Relaxed crystal structures

KCuSc2Se4 (Cmcm), relaxed in r2SCAN:
{"group": "Cmcm", "cell": {"a": 3.941, "b": 13.49, "c": 13.858}, "sites": [["K", "4c", 0, 0.3838, 0.25], ["Sc", "8f", 0, 0.1326, 0.0662], ["Cu", "4c", 0, 0.6628, 0.25], ["Se", "4c", 0, 0.063, 0.25], ["Se", "4b", 0, 0.5, 0], ["Se", "8f", 0, 0.2379, 0.6059]]}

NaLi4CuAs2 (R3m), relaxed in r2SCAN:
{"group": "R3m", "cell": {"a": 4.328, "c": 21.669}, "sites": [["As", "3a", 0, 0, 0], ["As", "3a", 0, 0, 0.4944], ["Cu", "3a", 0, 0, 0.1175], ["Na", "3a", 0, 0, 0.2476], ["Li", "3a", 0, 0, 0.3762], ["Li", "3a", 0, 0, 0.627], ["Li", "3a", 0, 0, 0.7459], ["Li", "3a", 0, 0, 0.8622]]}

NaLi4CuAs2 (R-3m), relaxed in r2SCAN:
{"group": "R-3m", "cell": {"a": 4.418, "c": 25.486}, "sites": [["Cu", "3a", 0, 0, 0], ["Na", "3b", 0, 0, 0.5], ["As", "6c", 0, 0, 0.0895], ["Li", "6c", 0, 0, 0.2409], ["Li", "6c", 0, 0, 0.3826]]}

K4LiCuAs2 (C2/m), relaxed in r2SCAN:
{"group": "C2/m", "cell": {"a": 7.85, "b": 10.023, "c": 5.869, "beta": 92.23}, "sites": [["Cu", "2a", 0, 0, 0], ["Li", "2c", 0, 0, 0.5], ["As", "4i", 0.2417, 0, 0.2411], ["K", "8j", 0.1392, 0.3317, 0.2441]]}

NaLi4CuSb2 (R3m), relaxed in r2SCAN:
{"group": "R3m", "cell": {"a": 4.61, "c": 22.905}, "sites": [["Sb", "3a", 0, 0, 0], ["Sb", "3a", 0, 0, 0.4946], ["Cu", "3a", 0, 0, 0.1187], ["Na", "3a", 0, 0, 0.2471], ["Li", "3a", 0, 0, 0.3751], ["Li", "3a", 0, 0, 0.6266], ["Li", "3a", 0, 0, 0.7492], ["Li", "3a", 0, 0, 0.8668]]}

NaLi4CuAs2 (P63mc), relaxed in r2SCAN:
{"group": "P6_3mc", "cell": {"a": 4.269, "c": 16.076}, "sites": [["As", "2a", 0, 0, 0], ["As", "2b", "1/3", "2/3", 0.2558], ["Cu", "2b", "1/3", "2/3", -0.0116], ["Na", "2b", "1/3", "2/3", 0.6026], ["Li", "2a", 0, 0, 0.1873], ["Li", "2a", 0, 0, 0.3425], ["Li", "2b", "1/3", "2/3", 0.7893], ["Li", "2b", "1/3", "2/3", 0.4244]]}

NaCuTa2S4 (R3m), relaxed in HSEsol:
{"group": "R3m", "cell": {"a": 3.335, "c": 41.124}, "sites": [["S", "3a", 0, 0, 0], ["Ta", "3a", 0, 0, 0.3709], ["S", "3a", 0, 0, 0.0758], ["Cu", "3a", 0, 0, 0.4415], ["S", "3a", 0, 0, 0.4945], ["Ta", "3a", 0, 0, 0.1982], ["S", "3a", 0, 0, 0.5693], ["Na", "3a", 0, 0, 0.2832]]}

LiCuGa2O4 (Pc), relaxed in r2SCAN:
{"group": "Pn", "cell": {"a": 6.438, "b": 5.425, "c": 5.166, "beta": 89.56}, "sites": [["Cu", "2a", 0.127, 0.1856, 0.494], ["Li", "2a", 0.39, 0.6666, 0.476], ["Ga", "2a", 0.1407, 0.8288, -0.0191], ["Ga", "2a", 0.3939, 0.3301, -0.0173], ["O", "2a", 0.1559, 0.1571, 0.8867], ["O", "2a", 0.3669, 0.6497, 0.8567], ["O", "2a", 0.1312, 0.8062, 0.3385], ["O", "2a", 0.4093, 0.3236, 0.3414]]}

KNa4CuP2 (R-3m), relaxed in r2SCAN:
{"group": "R-3m", "cell": {"a": 4.935, "c": 26.304}, "sites": [["Cu", "3a", 0, 0, 0], ["K", "3b", 0, 0, 0.5], ["P", "6c", 0, 0, 0.0837], ["Na", "6c", 0, 0, 0.2379], ["Na", "6c", 0, 0, 0.3728]]}

NaLi4CuAs2 (Cc), relaxed in r2SCAN:
{"group": "Cc", "cell": {"a": 9.26, "b": 8.814, "c": 7.41, "beta": 121.28}, "sites": [["Cu", "4a", 0.99, 0.8961, 0], ["Li", "4a", 0.6412, 0.8917, 0.1085], ["Li", "4a", 0.4295, 0.8834, 0.6487], ["Li", "4a", 0.866, 0.8809, 0.585], ["Li", "4a", 0.2214, 0.7455, 0.2714], ["Na", "4a", 0.235, 0.1065, 0.3476], ["As", "4a", 0.9931, 0.8706, 0.3343], ["As", "4a", 0.5176, 0.8586, 0.3701]]}

NaCuTa2N4 (P-3m1), relaxed in r2SCANh:
{"group": "P-3m1", "cell": {"a": 3.126, "c": 11.423}, "sites": [["Cu", "1a", 0, 0, 0], ["Na", "1b", 0, 0, 0.5], ["N", "2c", 0, 0, 0.162], ["Ta", "2d", "1/3", "2/3", 0.2535], ["N", "2d", "1/3", "2/3", 0.6516]]}

KCuIn2O4 (P-3m1), relaxed in HSEsol:
{"group": "P-3m1", "cell": {"a": 3.277, "c": 11.765}, "sites": [["Cu", "1a", 0, 0, 0], ["K", "1b", 0, 0, 0.5], ["O", "2c", 0, 0, 0.1545], ["In", "2d", "1/3", "2/3", 0.2433], ["O", "2d", "1/3", "2/3", 0.6613]]}

TlCuSc2O4 (P-3m1), relaxed in HSEsol:
{"group": "P-3m1", "cell": {"a": 3.199, "c": 11.997}, "sites": [["Cu", "1a", 0, 0, 0], ["Tl", "1b", 0, 0, 0.5], ["O", "2c", 0, 0, 0.1509], ["Sc", "2d", "1/3", "2/3", 0.2342], ["O", "2d", "1/3", "2/3", 0.6782]]}

TlY2CuO4 (P-3m1), relaxed in HSEsol:
{"group": "P-3m1", "cell": {"a": 3.469, "c": 12.01}, "sites": [["Cu", "1a", 0, 0, 0], ["Tl", "1b", 0, 0, 0.5], ["O", "2c", 0, 0, 0.1498], ["Y", "2d", "1/3", "2/3", 0.2354], ["O", "2d", "1/3", "2/3", 0.673]]}

NaLi4CuSb2 (Cc), relaxed in r2SCAN:
{"group": "Cc", "cell": {"a": 9.736, "b": 9.368, "c": 7.926, "beta": 122.69}, "sites": [["Cu", "4a", 0, 0.8917, 0], ["Li", "4a", 0.6339, 0.8885, 0.0937], ["Li", "4a", 0.3963, 0.8766, 0.612], ["Li", "4a", 0.8664, 0.8891, 0.5779], ["Li", "4a", 0.216, 0.72, 0.2605], ["Na", "4a", 0.2383, 0.1116, 0.3456], ["Sb", "4a", 1.0014, 0.8698, 0.3348], ["Sb", "4a", 0.5093, 0.8614, 0.3511]]}
